Relaxed surfaces of MgSr3As6O18I2 (R3)

Miller indices refer to the conventional cell with roughly a = 4.8 Å, c = 66.8 Å. A slab's termination, or an adsorbate's site, needn't be the most stable one. Unless it was free, the lattice is the bulk crystal's, which may come from another functional.

A (0001) slab (6 As, 2 I, 1 Mg, 18 O and 3 Sr atoms), relaxed in r2SCAN+rVV10 with the first 20 atoms held:
30
Lattice="4.8217 0 0 -2.4108 4.1757 0 0 0 34.3702" pbc="T T F"
As 0 0 12.211
As 2.411 1.392 12.222
O 1.542 0.109 13.219
O 3.956 1.281 13.219
O 1.734 2.786 13.219
Mg 0 2.784 14.459
O 3.276 0.107 15.702
O 0.865 1.285 15.702
O 3.091 2.784 15.702
As 0 0 16.704
As 2.411 1.392 16.704
O 1.48 0.22 17.744
O 3.891 1.172 17.744
O 1.861 2.784 17.744
Sr 0 2.784 19.415
O 1.493 0.201 21.104
O 3.901 1.192 21.104
O 1.839 2.782 21.104
As 0 0 22.137
As 2.411 1.392 22.146
I 0 0 7.689
Sr 0 2.784 9.485
O 3.33 0.208 11.18
O 0.926 1.187 11.18
O 2.976 2.78 11.18
O 3.324 0.183 23.176
O 0.907 1.205 23.176
O 3.001 2.787 23.176
Sr 0 2.784 24.889
I 2.411 1.392 26.681
